Relaxed crystal structures

NaIF6 (R-3), relaxed in HSE06:
{"group": "R-3", "cell": {"a": 6.051, "c": 14.888}, "sites": [["Na", "3a", 0, 0, 0], ["I", "3b", 0, 0, 0.5], ["F", "18f", 0.0278, 0.4767, 0.2434]]}

MgHfF6 (Fm-3m), relaxed in HSE06:
{"group": "Fm-3m", "cell": {"a": 7.978}, "sites": [["Mg", "4a", 0, 0, 0], ["Hf", "4b", 0.5, 0.5, 0.5], ["F", "24e", 0.2491, 0, 0]]}

CaSiF6 (R-3m), relaxed in HSE06:
{"group": "R-3m", "cell": {"a": 6.905, "c": 6.413}, "sites": [["Ca", "3a", 0, 0, 0], ["Si", "3b", 0, 0, 0.5], ["F", "18h", 0.1131, 0.8869, 0.657]]}
